Relaxed structures from a DFT study of As substituting for Si at the coincidence interface of tetragonal MoSi2(110) with β-Si3N4(0001)

They can include metastable forms and reference structures, such as a clean host or a free molecule. Learned potentials proposed many of the starting structures, and made any amorphous part.

A slab (AsMo18N32Si59), relaxed in r2SCAN with the first 23 atoms held:
110
Lattice="6.7653 3.9183 0 -6.7868 3.9183 0 0 0 36.77" pbc="T T F"
N -0.237 2.461 15.292
N -4.623 2.764 15.269
Si 3.913 4.116 15.349
N -2.154 6.42 15.278
Si 1.504 2.248 15.356
Si 1.093 5.274 15.412
N 2.167 3.876 15.477
N 2.047 1.276 16.677
Si -4.085 3.576 16.692
N 4.467 5.071 16.654
Si -1.153 2.476 16.771
N -2.33 3.887 16.775
N 0.05 5.395 16.824
Si -1.728 5.633 16.766
Si 1.743 1.267 18.424
Si 4.189 4.919 18.395
Si -0.14 4.968 18.615
Si -2.494 3.752 18.793
Mo 1.912 6.416 18.927
Mo -0.333 2.449 19.139
Si 2.005 3.74 19.099
Si 6.443 3.812 19.066
Mo -2.563 6.351 19.054
N 2.169 3.866 6.498
N -0.301 2.463 6.699
N -4.592 2.794 6.699
N -2.16 6.349 6.703
Si 1.283 2.416 6.935
Si 3.868 3.822 6.935
Si 1.354 5.358 6.941
Si -1.312 2.446 8.045
Si -4.104 3.681 8.044
Si -1.638 5.48 8.047
N 1.977 1.416 8.137
N -2.352 3.869 8.072
N 4.381 4.925 8.137
N 0.143 5.256 8.146
N 2.169 3.866 9.543
Si 1.424 2.24 9.603
N -0.336 2.396 9.563
N -4.633 2.862 9.563
Si 3.951 4.034 9.604
Si 1.13 5.324 9.614
N -2.081 6.352 9.565
N 1.94 1.386 11.024
Si -1.308 2.441 11.001
Si -4.11 3.687 10.997
N -2.351 3.87 11.017
N 4.431 4.909 11.022
N 0.136 5.307 11.04
Si -1.631 5.486 11.003
N -0.31 2.424 12.444
N -4.625 2.834 12.44
N -2.108 6.364 12.444
Si 1.454 2.251 12.467
N 2.172 3.87 12.489
Si 3.937 4.058 12.465
Si 1.123 5.301 12.49
N 1.958 1.383 13.893
Si -1.289 2.448 13.892
Si -4.109 3.679 13.871
N -2.347 3.876 13.938
N 4.435 4.931 13.885
N 0.124 5.307 13.933
Si -1.637 5.502 13.889
Si -3.727 3.095 21.123
Si -1.467 1.788 21.244
Si 5.297 3.088 21.206
Si -3.717 5.695 21.206
Si 0.799 5.723 21.199
Mo 0.808 0.472 21.296
Si 0.805 3.096 21.253
Mo -1.461 4.402 21.282
Mo 3.047 4.417 21.301
Si 1.936 1.134 23.495
Mo -0.327 2.439 23.529
Mo 4.191 2.448 23.533
Si -2.576 3.758 23.456
Si 1.947 3.763 23.468
Si 6.461 3.755 23.468
Si -0.343 5.052 23.477
Si 4.183 5.057 23.505
Mo 1.929 6.366 23.526
Si 0.788 3.088 25.706
Si 0.804 5.726 25.746
Mo 0.817 0.493 25.783
Si -1.439 1.799 25.765
Si 3.084 1.789 25.754
Si -3.714 3.095 25.751
Si 5.32 3.096 25.758
Mo -1.448 4.405 25.78
Mo 3.063 4.405 25.784
Mo -0.318 2.447 28.024
Mo 4.195 2.45 28.022
Mo 1.931 6.36 28.019
Si -2.561 3.763 28.053
As 1.948 3.76 28.057
Si 6.472 3.765 28.055
Si -4.846 5.002 28.056
Si -0.377 5.084 28.054
Si 4.228 5.08 28.054
Mo 0.819 0.486 30.204
Mo -1.453 4.409 30.204
Mo 3.069 4.409 30.197
Si -1.423 1.814 30.308
Si 3.104 1.809 30.324
Si -3.735 3.078 30.31
Si 5.299 3.077 30.311
Si 0.825 5.743 30.32
Si 0.739 3.051 30.405
